Relaxed crystal structures

NaTl4O2I (I4/mcm), relaxed in r2SCAN+rVV10:
{"group": "I4/mcm", "cell": {"a": 7.13, "c": 16.287}, "sites": [["Na", "4c", 0, 0, 0], ["I", "4a", 0, 0, 0.25], ["O", "8h", 0.3188, 0.8188, 0], ["Tl", "16l", 0.1543, 0.6543, 0.1061]]}

NaTlPbO2 (P21/m), relaxed in r2SCAN+rVV10:
{"group": "P2_1/m", "cell": {"a": 5.978, "b": 3.414, "c": 9.057, "beta": 89.71}, "sites": [["Na", "2e", 0.7633, 0.25, 0.0046], ["O", "2e", 0.0987, 0.25, 0.1619], ["O", "2e", 0.5612, 0.75, 0.1606], ["Pb", "2e", 0.4094, 0.25, 0.2926], ["Tl", "2e", 0.914, 0.75, 0.3187]]}

NaTl4O2I (C2/c), relaxed in r2SCAN+rVV10:
{"group": "C2/c", "cell": {"a": 6.323, "b": 21.813, "c": 6.13, "beta": 90.68}, "sites": [["O", "4e", 0, 0.0423, 0.25], ["O", "4e", 0, 0.8869, 0.25], ["Tl", "8f", 0.2365, 0.0437, 0.577], ["Tl", "8f", 0.2461, 0.1148, 0.069], ["Na", "4e", 0, 0.7836, 0.25], ["I", "4e", 0, 0.2518, 0.25]]}

Na2Tl10O5Cl2 (P2/m), relaxed in r2SCAN+rVV10:
{"group": "P2/m", "cell": {"a": 7.511, "b": 3.523, "c": 17.509, "beta": 106.84}, "sites": [["O", "1a", 0, 0, 0], ["O", "2n", 0.3227, 0.5, 0.1448], ["O", "2m", 0.6426, 0, 0.3174], ["Tl", "2n", 0.2404, 0.5, -0.0011], ["Tl", "2m", 0.5645, 0, 0.1573], ["Tl", "2m", 0.0845, 0, 0.1504], ["Tl", "2n", 0.8739, 0.5, 0.3117], ["Tl", "2n", 0.3947, 0.5, 0.3059], ["Na", "2m", 0.7177, 0, 0.4569], ["Cl", "1f", 0, 0.5, 0.5], ["Cl", "1h", 0.5, 0.5, 0.5]]}

NaHg3O3I (R-3), relaxed in r2SCAN+rVV10:
{"group": "R-3", "cell": {"a": 9.969, "c": 12.252}, "sites": [["I", "3a", 0, 0, 0], ["I", "3b", 0, 0, 0.5], ["Na", "6c", 0, 0, 0.2415], ["Hg", "18f", 0.2836, 0.3605, 0.0003], ["O", "18f", 0.1354, 0.4256, -0.0622]]}

NaHg3O3Cl (R-3), relaxed in r2SCAN+rVV10:
{"group": "R-3", "cell": {"a": 9.954, "c": 10.475}, "sites": [["Cl", "3a", 0, 0, 0], ["Cl", "3b", 0, 0, 0.5], ["Na", "6c", 0, 0, 0.2459], ["Hg", "18f", 0.2698, 0.3568, -0.0023], ["O", "18f", 0.1202, 0.4208, -0.073]]}

NaHg2O2I (Cccm), relaxed in r2SCAN+rVV10:
{"group": "Cccm", "cell": {"a": 6.584, "b": 11.654, "c": 6.645}, "sites": [["Na", "4a", 0, 0, 0.25], ["Hg", "4d", 0, 0.5, 0], ["Hg", "4e", 0.25, 0.25, 0], ["I", "4f", 0.25, 0.75, 0], ["O", "8l", 0.2235, 0.0739, 0]]}

NaHg2O2Cl (Cccm), relaxed in r2SCAN+rVV10:
{"group": "Cccm", "cell": {"a": 6.411, "b": 11.404, "c": 6.381}, "sites": [["Na", "4a", 0, 0, 0.25], ["Hg", "4d", 0, 0.5, 0], ["Hg", "4e", 0.25, 0.25, 0], ["Cl", "4f", 0.25, 0.75, 0], ["O", "8l", 0.2187, 0.0738, 0]]}

NaHg2O2Br (C2/c), relaxed in r2SCAN+rVV10:
{"group": "C2/c", "cell": {"a": 6.527, "b": 11.404, "c": 6.465, "beta": 100.51}, "sites": [["Na", "4e", 0, 0.0291, 0.25], ["Hg", "4b", 0, 0.5, 0], ["Hg", "4c", 0.25, 0.25, 0], ["Br", "4d", 0.25, 0.25, 0.5], ["O", "8f", 0.2235, 0.0727, 0.0148]]}

NaTl4O2I (P-1), relaxed in r2SCAN+rVV10:
{"group": "P-1", "cell": {"a": 6.766, "b": 10.784, "c": 6.41, "alpha": 94.29, "beta": 99.09, "gamma": 67.53}, "sites": [["O", "2i", 0.9583, 0.105, 0.2647], ["O", "2i", 0.9373, 0.2254, 0.7896], ["Tl", "2i", 0.2083, 0.0543, 0.619], ["Tl", "2i", 0.7324, 0.1207, 0.9173], ["Tl", "2i", 0.182, 0.2012, 0.1423], ["Na", "2i", 0.7248, 0.264, 0.4501], ["Tl", "2i", 0.8323, 0.4597, 0.8177], ["I", "2i", 0.6744, 0.5551, 0.3119]]}

NaTl4O2Br (C2/c), relaxed in r2SCAN+rVV10:
{"group": "C2/c", "cell": {"a": 6.096, "b": 21.646, "c": 5.973, "beta": 88.51}, "sites": [["O", "4e", 0, 0.0405, 0.25], ["O", "4e", 0, 0.8812, 0.25], ["Tl", "8f", 0.2435, 0.0446, 0.5711], ["Tl", "8f", 0.2472, 0.1211, 0.0638], ["Na", "4e", 0, 0.7755, 0.25], ["Br", "4e", 0, 0.2513, 0.25]]}

Na2Tl10O5I2 (C2/m), relaxed in r2SCAN+rVV10:
{"group": "I2/m", "cell": {"a": 6.263, "b": 25.695, "c": 6.095, "beta": 89.87}, "sites": [["O", "2a", 0, 0, 0], ["O", "4h", 0, 0.0704, 0.5], ["O", "4g", 0, 0.1313, 0], ["Tl", "4i", 0.2358, 0, 0.3284], ["Tl", "8j", 0.2395, 0.0702, 0.8276], ["Tl", "8j", 0.2447, 0.1345, 0.3164], ["Na", "4g", 0, 0.2193, 0], ["I", "4h", 0, 0.2516, 0.5]]}
